Relaxed structures from a DFT study of these cases:
- bis(cyclopentadienyl)dihydridomolybdenum adsorbed on a full inhibitor layer of bis(dimethylamino)dimethylsilane (bound by SiMe2(NMe2)2 + H* → SiC4H12N* + C2H7N; 1.8 per nm²) on amorphous Al2O3 with 7.2 OH per nm²
- the reaction O-H* + MoCp2H2 → O-MoH2(C5H5)* + CpH (MoCp2H2 = bis(cyclopentadienyl)dihydridomolybdenum) at a full inhibitor layer of bis(dimethylamino)dimethylsilane (bound by SiMe2(NMe2)2 + H* → SiC4H12N* + C2H7N; 1.8 per nm²) on amorphous Al2O3 with 7.2 OH per nm²
- the reaction O-[C4H12NSi]* + MoCp2H2 → O-MoH(C5H5)2* + [C4H12NSi]H (MoCp2H2 = bis(cyclopentadienyl)dihydridomolybdenum) at a full inhibitor layer of bis(dimethylamino)dimethylsilane (bound by SiMe2(NMe2)2 + H* → SiC4H12N* + C2H7N; 1.8 per nm²) on amorphous Al2O3 with 7.2 OH per nm²
- bis(cyclopentadienyl)dihydridomolybdenum adsorbed on a full inhibitor layer of bis(dimethylamino)dimethylsilane (bound by SiMe2(NMe2)2 + H* → SiC4H12N* + C2H7N; 1.8 per nm²), less one molecule per cell, on amorphous Al2O3 with 7.2 OH per nm²
- the reaction O-H* + MoCp2H2 → O-MoH2(C5H5)* + CpH (MoCp2H2 = bis(cyclopentadienyl)dihydridomolybdenum) at a full inhibitor layer of bis(dimethylamino)dimethylsilane (bound by SiMe2(NMe2)2 + H* → SiC4H12N* + C2H7N; 1.8 per nm²), less one molecule per cell, on amorphous Al2O3 with 7.2 OH per nm²
- the reaction O-[C4H12NSi]* + MoCp2H2 → O-MoH(C5H5)2* + [C4H12NSi]H (MoCp2H2 = bis(cyclopentadienyl)dihydridomolybdenum) at a full inhibitor layer of bis(dimethylamino)dimethylsilane (bound by SiMe2(NMe2)2 + H* → SiC4H12N* + C2H7N; 1.8 per nm²), less one molecule per cell, on amorphous Al2O3 with 7.2 OH per nm²

They can include metastable forms and reference structures, such as a clean host or a free molecule. Learned potentials proposed many of the starting structures, and made any amorphous part.

A slab (Al36C13H42MoN2O61Si2), relaxed in r2SCAN+rVV10 with the first 52 atoms held:
157
Lattice="10.3634 0 0 -0.0736 10.699 0 0 0 32.5" pbc="T T F"
H 0.559 4.656 6
H 9.607 0.713 6.199
H 5.632 10.403 6.731
O 0.467 5.129 6.829
O 9.748 10.666 6.761
H 9.216 6.821 7.071
O 5.081 10.394 7.52
H 5.85 3.325 7.611
H 1.074 0.032 7.696
O 8.667 6.339 7.703
O 9.895 2.857 7.856
O 7.309 9.059 7.923
O 7.394 1.112 8.008
O 5.21 2.731 8.013
O 2.407 3.369 8.13
Al 9.449 4.684 8.081
Al 1.776 5.05 8.104
O 2.843 6.349 8.106
Al 8.641 10.293 8.097
O 1.708 0.529 8.281
Al 1.059 2.227 8.485
Al 5.694 1.061 8.626
O 7.882 4.029 8.639
O 9.609 8.793 8.656
Al 8.473 2.212 8.85
Al 5.698 9.097 8.78
Al 8.071 7.672 8.858
O 3.776 9.044 9.201
Al 3.864 3.176 9.336
O 0.419 4.942 9.326
O 9.387 0.712 9.424
Al 3.141 7.388 9.432
O 4.031 1.361 9.509
O 6.329 7.542 9.528
Al 2.936 10.63 9.5
O 5.972 10.427 9.972
Al 6.879 4.149 10.114
O 0.801 2.328 10.245
O 5.134 4.168 10.174
Al 10.305 8.272 10.16
O 1.593 7.613 10.329
O 9.011 7.104 10.36
O 7.605 2.534 10.503
O 2.728 4.054 10.619
Al 0.226 0.58 10.739
O 4.096 6.629 10.674
Al 0.954 4.024 10.781
O 1.936 10.629 10.955
O 7.274 5.504 11.122
Al 5.875 6.843 11.183
O 9.971 9.604 11.252
Al 4.009 4.947 11.604
Al 5.873 10.117 11.643
Al 8.891 5.928 11.705
O 10.071 4.555 11.958
Al 7.997 1.806 12.09
Al 1.994 7.285 12.085
O 9.724 1.32 12.192
O 6.36 8.453 12.206
O 4.378 10.541 12.514
O 6.88 0.531 12.586
O 2.469 5.651 12.557
O 5.241 5.966 12.613
O 0.286 7.442 12.68
Al 2.54 10.395 12.696
O 4.476 3.602 12.806
Al 10.091 9.143 12.902
O 2.741 8.539 13.081
O 7.578 3.102 13.169
O 2.293 1.444 13.295
O 8.633 5.928 13.511
O 0.875 10.247 13.532
Al 0.368 1.233 13.7
Al 3.498 2.548 13.799
Al 5.995 3.351 13.798
Al 9.727 4.358 13.826
Al 7.07 8.538 13.888
O 8.817 8.611 13.955
Al 5.343 0.231 14.055
Al 2.266 5.401 14.291
Al 5.147 6.162 14.314
O 0.218 2.884 14.364
O 5.056 1.914 14.49
Al 9.96 7.056 14.458
O 0.568 5.529 14.56
O 2.601 3.727 14.809
O 3.503 6.564 14.839
O 6.498 7.163 14.805
O 6.612 10.017 14.829
O 9.356 0.863 14.893
H 1.663 3.35 14.912
O 6.037 4.732 14.92
O 3.844 10.01 14.93
Al 2.855 8.336 14.968
Al 7.65 5.629 15.091
O 0.998 8.062 15.197
O 8.64 4.137 15.317
Al 9.237 2.503 15.727
Al 8.025 10.688 15.73
O 8.861 6.742 15.938
H 3.811 10.18 15.886
H 0.85 8.267 16.13
H 8.568 7.588 16.341
O 7.726 1.59 16.576
O 3.074 8.44 16.726
O 8.452 9.38 16.793
H 4.737 1.807 17.1
O 10.226 2.561 17.171
H 4.748 5.82 17.221
H 5.251 0.132 17.432
H 3.102 5.221 17.422
H 8.413 4.341 17.484
H 8.957 9.58 17.584
H 2.433 2.881 17.747
H 0.914 6.255 17.711
C 5.248 1.159 17.816
C 3.86 5.88 17.855
H 7.01 5.29 18.035
H 0.054 7.791 17.958
Si 7.002 1.714 18.085
Si 3.306 7.646 18.126
H 1.625 0.886 18.289
C 7.74 4.511 18.317
Mo 1.023 2.443 18.548
C 0.667 7.017 18.457
H 5.561 8.487 18.588
H 4.646 1.147 18.726
N 7.087 3.3 18.748
H 4.128 5.451 18.826
H 8.345 4.932 19.133
N 1.851 7.566 19.079
C 4.617 8.5 19.142
H 7.475 10.201 19.126
H 8.944 0.611 19.152
H 0.009 6.545 19.2
C 7.855 0.541 19.267
H 4.378 9.543 19.353
H 1.033 9.477 19.573
H 3.808 3.177 19.726
H 1.822 4.951 19.914
C 1.508 8.596 20.041
C 2.811 2.953 20.063
C 6.473 3.467 20.053
C 1.738 3.89 20.104
H 5.756 4.297 20.05
H 4.783 7.987 20.093
H 7.626 0.811 20.301
H 2.896 0.77 20.413
C 2.33 1.688 20.417
H 5.935 2.569 20.364
C 0.565 3.172 20.535
H 2.397 8.937 20.572
C 0.932 1.785 20.688
H 9.952 3.595 20.721
H 7.225 3.686 20.826
H 0.809 8.197 20.786
H 0.297 0.983 21.031

A slab (Al36C8H36N2O61Si2), relaxed in r2SCAN+rVV10 with the first 52 atoms held:
145
Lattice="10.3634 0 0 -0.0736 10.699 0 0 0 27.5" pbc="T T F"
H 0.559 4.656 6
H 9.607 0.713 6.199
H 5.632 10.403 6.731
O 0.467 5.129 6.829
O 9.748 10.666 6.761
H 9.216 6.821 7.071
O 5.081 10.394 7.52
H 5.85 3.325 7.611
H 1.074 0.032 7.696
O 8.667 6.339 7.703
O 9.895 2.857 7.856
O 7.309 9.059 7.923
O 7.394 1.112 8.008
O 5.21 2.731 8.013
O 2.407 3.369 8.13
Al 9.449 4.684 8.081
Al 1.776 5.05 8.104
O 2.843 6.349 8.106
Al 8.641 10.293 8.097
O 1.708 0.529 8.281
Al 1.059 2.227 8.485
Al 5.694 1.061 8.626
O 7.882 4.029 8.639
O 9.609 8.793 8.656
Al 8.473 2.212 8.85
Al 5.698 9.097 8.78
Al 8.071 7.672 8.858
O 3.776 9.044 9.201
Al 3.864 3.176 9.336
O 0.419 4.942 9.326
O 9.387 0.712 9.424
Al 3.141 7.388 9.432
O 4.031 1.361 9.509
O 6.329 7.542 9.528
Al 2.936 10.63 9.5
O 5.972 10.427 9.972
Al 6.879 4.149 10.114
O 0.801 2.328 10.245
O 5.134 4.168 10.174
Al 10.305 8.272 10.16
O 1.593 7.613 10.329
O 9.011 7.104 10.36
O 7.605 2.534 10.503
O 2.728 4.054 10.619
Al 0.226 0.58 10.739
O 4.096 6.629 10.674
Al 0.954 4.024 10.781
O 1.936 10.629 10.955
O 7.274 5.504 11.122
Al 5.875 6.843 11.183
O 9.971 9.604 11.252
Al 4.009 4.947 11.604
Al 5.881 10.117 11.642
Al 8.892 5.934 11.702
O 10.056 4.546 11.952
Al 8.01 1.812 12.087
Al 1.991 7.264 12.084
O 9.739 1.325 12.212
O 6.366 8.453 12.205
O 4.384 10.533 12.504
O 6.883 0.548 12.58
O 2.475 5.643 12.568
O 5.235 5.97 12.616
O 0.273 7.417 12.663
Al 2.548 10.396 12.691
O 4.51 3.565 12.758
Al 10.098 9.118 12.895
O 2.724 8.535 13.07
O 7.627 3.117 13.176
O 2.309 1.423 13.331
O 8.615 5.918 13.512
O 0.87 10.229 13.538
Al 0.39 1.208 13.714
Al 3.494 2.589 13.825
Al 6.008 3.341 13.767
Al 9.678 4.359 13.809
Al 7.067 8.523 13.89
O 8.817 8.598 13.942
Al 5.354 0.238 14.039
O 0.316 2.919 14.324
Al 2.273 5.35 14.314
Al 5.132 6.153 14.319
O 5.074 1.916 14.489
O 0.552 5.512 14.54
Al 9.96 7.041 14.46
H 1.25 3.247 14.649
O 2.645 3.739 14.813
O 6.492 7.152 14.81
O 6.629 10.017 14.811
O 9.394 0.941 14.941
O 6.046 4.72 14.895
O 3.493 6.571 14.859
Al 2.836 8.329 14.942
O 3.895 9.968 14.913
Al 7.641 5.62 15.091
O 0.97 8.061 15.203
O 8.653 4.125 15.335
Al 8.045 10.68 15.7
Al 9.147 2.512 15.894
O 8.852 6.73 15.946
H 3.917 10.066 15.879
H 0.756 8.361 16.114
H 8.539 7.584 16.319
O 7.641 1.546 16.53
O 3.078 8.497 16.705
O 8.499 9.385 16.757
H 4.565 1.449 16.911
H 9.393 9.359 17.122
H 1.071 5.926 17.18
O 10.162 2.561 17.288
H 0.412 3.292 17.383
H 4.65 3.715 17.384
H 5.524 5.238 17.481
H 2.769 5.519 17.478
H 5.188 10.679 17.636
H 1.755 10.607 17.677
C 5.12 1.059 17.767
Si 6.783 1.877 17.945
C 1.913 6.081 17.863
C 5.354 4.281 17.994
Si 2.357 7.892 18.013
H 0.166 0.08 18.231
N 6.6 3.564 18.169
H 7.856 5.262 18.204
N 0.823 8.776 18.16
C 1.019 10.217 18.383
H 4.509 1.2 18.662
C 7.623 4.373 18.808
H 1.645 5.646 18.831
H 8.548 3.808 18.918
H 10.018 7.186 18.899
H 4.878 4.512 18.959
C 10.254 8.221 19.147
H 9.318 8.786 19.148
H 7.811 0.037 19.196
C 7.77 1.122 19.324
H 8.796 1.495 19.316
H 4.359 7.597 19.416
H 1.368 10.434 19.403
C 3.437 8.177 19.505
H 3.721 9.228 19.592
H 7.3 4.724 19.799
H 0.295 8.255 20.17
H 7.325 1.336 20.298
H 2.947 7.88 20.436

A slab (Al36C8H36N2O61Si2), relaxed in r2SCAN+rVV10 with the first 52 atoms held:
145
Lattice="10.3634 0 0 -0.0736 10.699 0 0 0 27.5" pbc="T T F"
H 0.559 4.656 6
H 9.607 0.713 6.199
H 5.632 10.403 6.731
O 0.467 5.129 6.829
O 9.748 10.666 6.761
H 9.216 6.821 7.071
O 5.081 10.394 7.52
H 5.85 3.325 7.611
H 1.074 0.032 7.696
O 8.667 6.339 7.703
O 9.895 2.857 7.856
O 7.309 9.059 7.923
O 7.394 1.112 8.008
O 5.21 2.731 8.013
O 2.407 3.369 8.13
Al 9.449 4.684 8.081
Al 1.776 5.05 8.104
O 2.843 6.349 8.106
Al 8.641 10.293 8.097
O 1.708 0.529 8.281
Al 1.059 2.227 8.485
Al 5.694 1.061 8.626
O 7.882 4.029 8.639
O 9.609 8.793 8.656
Al 8.473 2.212 8.85
Al 5.698 9.097 8.78
Al 8.071 7.672 8.858
O 3.776 9.044 9.201
Al 3.864 3.176 9.336
O 0.419 4.942 9.326
O 9.387 0.712 9.424
Al 3.141 7.388 9.432
O 4.031 1.361 9.509
O 6.329 7.542 9.528
Al 2.936 10.63 9.5
O 5.972 10.427 9.972
Al 6.879 4.149 10.114
O 0.801 2.328 10.245
O 5.134 4.168 10.174
Al 10.305 8.272 10.16
O 1.593 7.613 10.329
O 9.011 7.104 10.36
O 7.605 2.534 10.503
O 2.728 4.054 10.619
Al 0.226 0.58 10.739
O 4.096 6.629 10.674
Al 0.954 4.024 10.781
O 1.936 10.629 10.955
O 7.274 5.504 11.122
Al 5.875 6.843 11.183
O 9.971 9.604 11.252
Al 4.009 4.947 11.604
Al 5.88 10.118 11.642
Al 8.892 5.934 11.702
O 10.055 4.546 11.951
Al 8.01 1.812 12.087
Al 1.991 7.263 12.083
O 9.739 1.325 12.213
O 6.366 8.453 12.203
O 4.383 10.534 12.504
O 6.881 0.548 12.579
O 2.475 5.642 12.569
O 5.235 5.97 12.616
O 0.272 7.415 12.66
Al 2.548 10.396 12.689
O 4.51 3.564 12.761
Al 10.099 9.117 12.894
O 2.722 8.536 13.068
O 7.625 3.116 13.176
O 2.311 1.423 13.335
O 8.615 5.918 13.511
O 0.87 10.23 13.537
Al 0.391 1.209 13.715
Al 3.495 2.589 13.83
Al 6.008 3.34 13.771
Al 9.678 4.359 13.809
Al 7.067 8.523 13.888
O 8.816 8.599 13.94
Al 5.355 0.236 14.04
O 0.319 2.921 14.322
Al 2.273 5.351 14.316
Al 5.132 6.154 14.318
O 5.074 1.914 14.495
O 0.552 5.513 14.539
Al 9.959 7.04 14.458
H 1.249 3.248 14.649
O 2.649 3.741 14.818
O 6.491 7.154 14.81
O 6.632 10.016 14.809
O 9.399 0.943 14.946
O 6.046 4.723 14.895
O 3.492 6.573 14.859
Al 2.835 8.329 14.94
O 3.904 9.957 14.913
Al 7.641 5.621 15.089
O 0.966 8.064 15.196
O 8.651 4.124 15.334
Al 8.05 10.675 15.698
Al 9.141 2.512 15.899
O 8.852 6.732 15.943
H 3.933 10.048 15.88
H 0.749 8.374 16.102
H 8.54 7.585 16.317
O 7.636 1.538 16.526
O 3.065 8.498 16.704
O 8.503 9.383 16.758
H 4.548 1.233 16.9
H 9.397 9.355 17.125
H 1.01 5.956 17.179
O 10.15 2.581 17.298
H 4.428 3.465 17.302
H 0.413 3.302 17.375
H 5.171 5.055 17.37
H 2.707 5.529 17.455
H 5.285 10.508 17.597
H 1.729 10.626 17.609
C 5.141 0.873 17.743
Si 6.727 1.832 17.916
C 5.082 4.098 17.902
C 1.861 6.097 17.853
Si 2.335 7.9 18.009
N 6.389 3.499 18.086
H 7.473 5.313 18.068
H 0.169 0.112 18.238
N 0.814 8.808 18.161
C 1.026 10.25 18.354
H 4.529 0.958 18.644
C 7.341 4.413 18.687
H 8.322 3.945 18.784
H 1.601 5.659 18.82
H 4.587 4.302 18.863
H 10.029 7.236 18.968
H 7.878 0.115 19.227
C 10.259 8.281 19.177
H 9.318 8.838 19.166
C 7.752 1.196 19.329
H 8.746 1.647 19.325
H 4.333 7.554 19.402
H 1.424 10.482 19.353
C 3.424 8.154 19.501
H 3.732 9.197 19.593
H 7.012 4.75 19.681
H 0.31 8.356 20.193
H 7.276 1.396 20.292
H 2.934 7.859 20.432

A slab (Al36C18H48MoN2O61Si2), relaxed in r2SCAN+rVV10 with the first 52 atoms held:
168
Lattice="10.3634 0 0 -0.0736 10.699 0 0 0 32.5" pbc="T T F"
H 0.559 4.656 6
H 9.607 0.713 6.199
H 5.632 10.403 6.731
O 0.467 5.129 6.829
O 9.748 10.666 6.761
H 9.216 6.821 7.071
O 5.081 10.394 7.52
H 5.85 3.325 7.611
H 1.074 0.032 7.696
O 8.667 6.339 7.703
O 9.895 2.857 7.856
O 7.309 9.059 7.923
O 7.394 1.112 8.008
O 5.21 2.731 8.013
O 2.407 3.369 8.13
Al 9.449 4.684 8.081
Al 1.776 5.05 8.104
O 2.843 6.349 8.106
Al 8.641 10.293 8.097
O 1.708 0.529 8.281
Al 1.059 2.227 8.485
Al 5.694 1.061 8.626
O 7.882 4.029 8.639
O 9.609 8.793 8.656
Al 8.473 2.212 8.85
Al 5.698 9.097 8.78
Al 8.071 7.672 8.858
O 3.776 9.044 9.201
Al 3.864 3.176 9.336
O 0.419 4.942 9.326
O 9.387 0.712 9.424
Al 3.141 7.388 9.432
O 4.031 1.361 9.509
O 6.329 7.542 9.528
Al 2.936 10.63 9.5
O 5.972 10.427 9.972
Al 6.879 4.149 10.114
O 0.801 2.328 10.245
O 5.134 4.168 10.174
Al 10.305 8.272 10.16
O 1.593 7.613 10.329
O 9.011 7.104 10.36
O 7.605 2.534 10.503
O 2.728 4.054 10.619
Al 0.226 0.58 10.739
O 4.096 6.629 10.674
Al 0.954 4.024 10.781
O 1.936 10.629 10.955
O 7.274 5.504 11.122
Al 5.875 6.843 11.183
O 9.971 9.604 11.252
Al 4.009 4.947 11.604
Al 5.885 10.13 11.648
Al 8.891 5.937 11.701
O 10.043 4.543 11.945
Al 8.018 1.815 12.085
Al 1.984 7.265 12.081
O 9.744 1.328 12.205
O 6.362 8.456 12.206
O 2.451 5.632 12.539
O 4.387 10.529 12.522
O 6.901 0.551 12.575
O 5.238 5.965 12.62
O 0.255 7.412 12.655
Al 2.546 10.378 12.701
O 4.51 3.564 12.764
Al 10.085 9.118 12.896
O 2.723 8.524 13.07
O 7.647 3.13 13.18
O 2.307 1.416 13.331
O 8.6 5.915 13.516
O 0.864 10.222 13.535
Al 0.391 1.2 13.703
Al 3.493 2.58 13.826
Al 6.015 3.339 13.764
Al 9.641 4.344 13.793
Al 7.056 8.526 13.888
O 8.804 8.607 13.952
Al 5.311 0.225 14.076
O 0.297 2.913 14.308
Al 2.253 5.334 14.276
Al 5.129 6.143 14.327
Al 9.952 7.029 14.442
O 5.079 1.917 14.493
O 0.535 5.494 14.527
H 1.231 3.242 14.633
O 2.624 3.729 14.801
O 3.476 6.534 14.815
O 6.488 7.153 14.817
O 6.615 10.025 14.82
O 9.378 0.937 14.916
O 6.045 4.711 14.911
O 3.852 9.985 14.93
Al 2.839 8.282 14.966
Al 7.639 5.624 15.112
O 0.962 8.038 15.161
O 8.654 4.124 15.358
Al 8.111 0 15.701
Al 9.217 2.515 15.881
O 8.867 6.745 15.942
H 3.745 10.029 15.901
H 0.869 8.338 16.077
H 8.586 7.613 16.307
O 7.742 1.554 16.614
O 2.958 8.465 16.708
O 8.451 9.382 16.762
H 4.965 2.877 17.022
H 1.098 6.341 17.04
H 3.18 4.69 17.06
H 5.418 9.548 17.072
O 0.008 2.522 17.166
H 0.634 3.246 17.214
H 4.652 6.688 17.166
H 4.823 1.168 17.363
H 6.167 4.652 17.517
H 8.907 9.611 17.575
H 7.762 5.434 17.704
C 5.203 2.11 17.762
C 2.86 5.309 17.885
C 1.739 6.163 17.89
H 0.318 0.326 17.994
H 6.806 7.548 18.035
Si 7.034 2.01 18.078
C 5.277 9.146 18.062
C 7.01 4.793 18.193
Mo 3.731 7.471 18.325
H 1.603 9.956 18.393
N 7.6 3.54 18.594
C 6.016 8.053 18.563
H 4.653 2.329 18.68
H -0.027 9.413 18.728
C 0.615 10.299 18.728
H 9.495 4.365 19.018
C 4.323 9.558 19.047
H 3.647 10.392 18.98
H 6.643 5.354 19.062
C 1.641 6.811 19.14
H 7.122 10.451 19.065
C 3.493 5.397 19.166
C 7.529 0.751 19.348
H 1.172 2.082 19.292
H 8.614 0.723 19.485
C 8.723 3.744 19.491
H 4.331 4.803 19.495
H 0.865 7.487 19.454
H 9.188 2.8 19.763
C 5.52 7.746 19.848
C 2.731 6.325 19.947
H 2.556 1.239 20.011
N 0.686 0.198 20.056
C 1.474 1.42 20.109
C 4.473 8.666 20.144
H 7.078 0.988 20.316
H 8.394 4.253 20.409
H 9.275 8.176 20.356
H 5.85 6.937 20.48
H 2.891 6.562 20.985
H 1.308 1.943 21.052
H 3.895 8.696 21.054
C 9.238 8.82 21.237
H 8.329 9.421 21.168
Si 0.378 9.912 21.45
H 1.545 8.999 21.721
H 9.148 8.164 22.107
H 9.811 1.04 22.782
C 0.241 0.307 22.946
H 1.155 0.845 23.204
H 10.254 10.399 23.812

A slab (Al36C14H35MoNO61Si), relaxed in r2SCAN+rVV10 with the first 52 atoms held:
149
Lattice="10.3634 0 0 -0.0736 10.699 0 0 0 32.5" pbc="T T F"
H 0.559 4.656 6
H 9.607 0.713 6.199
H 5.632 10.403 6.731
O 0.467 5.129 6.829
O 9.748 10.666 6.761
H 9.216 6.821 7.071
O 5.081 10.394 7.52
H 5.85 3.325 7.611
H 1.074 0.032 7.696
O 8.667 6.339 7.703
O 9.895 2.857 7.856
O 7.309 9.059 7.923
O 7.394 1.112 8.008
O 5.21 2.731 8.013
O 2.407 3.369 8.13
Al 9.449 4.684 8.081
Al 1.776 5.05 8.104
O 2.843 6.349 8.106
Al 8.641 10.293 8.097
O 1.708 0.529 8.281
Al 1.059 2.227 8.485
Al 5.694 1.061 8.626
O 7.882 4.029 8.639
O 9.609 8.793 8.656
Al 8.473 2.212 8.85
Al 5.698 9.097 8.78
Al 8.071 7.672 8.858
O 3.776 9.044 9.201
Al 3.864 3.176 9.336
O 0.419 4.942 9.326
O 9.387 0.712 9.424
Al 3.141 7.388 9.432
O 4.031 1.361 9.509
O 6.329 7.542 9.528
Al 2.936 10.63 9.5
O 5.972 10.427 9.972
Al 6.879 4.149 10.114
O 0.801 2.328 10.245
O 5.134 4.168 10.174
Al 10.305 8.272 10.16
O 1.593 7.613 10.329
O 9.011 7.104 10.36
O 7.605 2.534 10.503
O 2.728 4.054 10.619
Al 0.226 0.58 10.739
O 4.096 6.629 10.674
Al 0.954 4.024 10.781
O 1.936 10.629 10.955
O 7.274 5.504 11.122
Al 5.875 6.843 11.183
O 9.971 9.604 11.252
Al 4.009 4.947 11.604
Al 5.886 10.128 11.647
Al 8.892 5.938 11.702
O 10.045 4.541 11.949
Al 8.017 1.814 12.087
Al 1.98 7.261 12.077
O 9.744 1.332 12.205
O 6.361 8.454 12.208
O 2.455 5.634 12.544
O 4.387 10.531 12.514
O 6.899 0.549 12.58
O 5.238 5.966 12.62
O 0.249 7.407 12.645
Al 2.546 10.383 12.701
O 4.509 3.565 12.763
Al 10.086 9.117 12.897
O 2.72 8.523 13.059
O 7.646 3.128 13.183
O 2.302 1.422 13.327
O 8.598 5.912 13.519
O 0.863 10.224 13.535
Al 0.386 1.2 13.707
Al 3.49 2.583 13.825
Al 6.013 3.336 13.763
Al 9.645 4.344 13.799
Al 7.053 8.523 13.89
O 8.801 8.602 13.947
Al 5.313 0.227 14.069
O 0.295 2.909 14.332
Al 2.255 5.336 14.283
Al 5.129 6.142 14.325
Al 9.944 7.027 14.433
O 5.075 1.916 14.489
O 0.537 5.497 14.526
H 1.231 3.24 14.652
O 2.627 3.731 14.806
O 3.478 6.54 14.826
O 6.486 7.151 14.823
O 6.606 10.017 14.827
O 9.36 0.935 14.908
O 6.044 4.709 14.907
Al 2.829 8.289 14.947
O 3.835 9.997 14.906
Al 7.637 5.62 15.118
O 0.952 8.042 15.134
O 8.66 4.128 15.364
Al 8.092 0.013 15.705
Al 9.205 2.51 15.878
O 8.869 6.746 15.942
H 3.692 10.062 15.871
H 0.864 8.378 16.038
H 8.587 7.607 16.315
O 7.68 1.582 16.566
O 2.911 8.51 16.683
O 8.466 9.425 16.795
H 4.867 2.868 16.981
H 0.975 6.428 16.974
O 10.295 2.417 17.211
H 3.028 4.762 17.17
H 5.218 9.748 17.177
H 4.534 6.732 17.303
H 4.753 1.176 17.394
H 0.553 3.124 17.385
H 5.911 4.657 17.475
H 9.019 9.658 17.543
H 7.44 5.567 17.586
C 5.136 2.134 17.743
C 1.566 6.282 17.864
Si 6.976 2.084 18.015
C 2.67 5.413 17.953
H 6.639 7.748 18.049
C 6.772 4.858 18.108
C 5.082 9.309 18.151
Mo 3.557 7.573 18.371
N 7.484 3.657 18.464
C 5.835 8.208 18.598
H 4.611 2.385 18.669
H 9.324 4.637 18.776
H 6.414 5.393 18.998
C 1.404 6.98 19.079
C 4.105 9.657 19.133
H 3.411 10.479 19.092
H 7.136 10.567 19.087
C 7.55 0.881 19.31
H 8.643 0.871 19.347
C 8.637 3.955 19.294
C 3.228 5.537 19.266
H 0.619 7.68 19.316
H 9.194 3.054 19.534
H 4.031 4.939 19.667
C 5.334 7.823 19.865
C 2.436 6.503 19.967
H 8.323 4.443 20.229
C 4.269 8.713 20.196
H 7.178 1.151 20.301
H 5.693 7.005 20.47
H 2.536 6.76 21.008
H 3.713 8.712 21.118

A slab (Al36C14H37MoNO61Si), relaxed in r2SCAN+rVV10 with the first 52 atoms held:
151
Lattice="10.3634 0 0 -0.0736 10.699 0 0 0 30" pbc="T T F"
H 0.559 4.656 6
H 9.607 0.713 6.199
H 5.632 10.403 6.731
O 0.467 5.129 6.829
O 9.748 10.666 6.761
H 9.216 6.821 7.071
O 5.081 10.394 7.52
H 5.85 3.325 7.611
H 1.074 0.032 7.696
O 8.667 6.339 7.703
O 9.895 2.857 7.856
O 7.309 9.059 7.923
O 7.394 1.112 8.008
O 5.21 2.731 8.013
O 2.407 3.369 8.13
Al 9.449 4.684 8.081
Al 1.776 5.05 8.104
O 2.843 6.349 8.106
Al 8.641 10.293 8.097
O 1.708 0.529 8.281
Al 1.059 2.227 8.485
Al 5.694 1.061 8.626
O 7.882 4.029 8.639
O 9.609 8.793 8.656
Al 8.473 2.212 8.85
Al 5.698 9.097 8.78
Al 8.071 7.672 8.858
O 3.776 9.044 9.201
Al 3.864 3.176 9.336
O 0.419 4.942 9.326
O 9.387 0.712 9.424
Al 3.141 7.388 9.432
O 4.031 1.361 9.509
O 6.329 7.542 9.528
Al 2.936 10.63 9.5
O 5.972 10.427 9.972
Al 6.879 4.149 10.114
O 0.801 2.328 10.245
O 5.134 4.168 10.174
Al 10.305 8.272 10.16
O 1.593 7.613 10.329
O 9.011 7.104 10.36
O 7.605 2.534 10.503
O 2.728 4.054 10.619
Al 0.226 0.58 10.739
O 4.096 6.629 10.674
Al 0.954 4.024 10.781
O 1.936 10.629 10.955
O 7.274 5.504 11.122
Al 5.875 6.843 11.183
O 9.971 9.604 11.252
Al 4.009 4.947 11.604
Al 5.881 10.125 11.645
Al 8.893 5.933 11.698
O 10.054 4.545 11.951
Al 8.014 1.815 12.087
Al 1.992 7.264 12.084
O 9.742 1.325 12.216
O 6.364 8.451 12.195
O 4.384 10.53 12.517
O 6.888 0.554 12.576
O 2.474 5.643 12.567
O 5.234 5.968 12.619
O 0.271 7.415 12.66
Al 2.546 10.391 12.687
O 4.519 3.561 12.755
Al 10.097 9.117 12.894
O 2.725 8.533 13.074
O 7.636 3.12 13.182
O 2.306 1.42 13.325
O 8.612 5.92 13.507
O 0.873 10.224 13.533
Al 0.395 1.204 13.718
Al 3.491 2.586 13.809
Al 6.012 3.33 13.776
Al 9.67 4.357 13.808
Al 7.062 8.511 13.875
O 8.812 8.599 13.938
Al 5.34 0.227 14.062
O 0.307 2.919 14.326
Al 2.267 5.349 14.313
Al 5.123 6.144 14.323
O 5.062 1.911 14.493
O 0.546 5.511 14.538
Al 9.956 7.039 14.456
H 1.24 3.247 14.65
O 2.641 3.735 14.796
O 6.486 7.144 14.802
O 6.624 9.996 14.793
O 6.041 4.713 14.91
O 3.485 6.568 14.862
Al 2.829 8.326 14.948
O 3.9 9.958 14.94
O 9.429 0.922 14.962
Al 7.637 5.629 15.08
O 0.958 8.064 15.194
O 8.648 4.137 15.343
Al 8.045 10.66 15.671
Al 9.136 2.513 15.89
O 8.844 6.736 15.94
H 3.933 10.039 15.908
H 0.737 8.382 16.095
H 8.533 7.591 16.312
O 7.613 1.555 16.38
H 4.365 2.82 16.642
O 3.043 8.49 16.711
O 8.491 9.387 16.763
H 6.974 1.694 17.113
H 9.391 9.354 17.117
H 0.999 5.964 17.209
O 10.125 2.585 17.307
H 0.246 3.398 17.463
H 1.707 10.654 17.531
H 6.434 4.211 17.603
H 2.688 5.544 17.553
C 4.473 3.154 17.659
H 5.53 1.002 17.871
C 1.829 6.123 17.905
Si 2.306 7.926 18.026
H 0.17 0.168 18.215
C 5.585 3.871 18.174
N 0.795 8.858 18.161
C 1.029 10.303 18.311
H 2.61 2.41 18.615
C 3.549 2.934 18.708
H 7.182 10.12 18.718
H 1.542 5.712 18.877
H 8.561 1.763 18.979
H 9.988 7.335 19.028
C 10.253 8.377 19.21
H 9.33 8.964 19.215
Mo 5.546 1.889 19.317
H 1.47 10.557 19.287
H 4.261 0.813 19.442
H 4.291 7.608 19.44
C 7.095 0.146 19.503
C 3.391 8.226 19.509
H 3.703 9.273 19.526
C 7.764 1.399 19.614
C 5.33 4.104 19.563
C 4.068 3.515 19.9
H 5.965 4.659 20.235
H 0.333 8.459 20.214
H 2.896 7.993 20.456
C 6.178 0.022 20.574
H 5.448 9.883 20.745
C 7.24 2.044 20.78
H 3.572 3.552 20.856
H 7.563 2.997 21.164
C 6.25 1.195 21.372
H 5.693 1.381 22.276
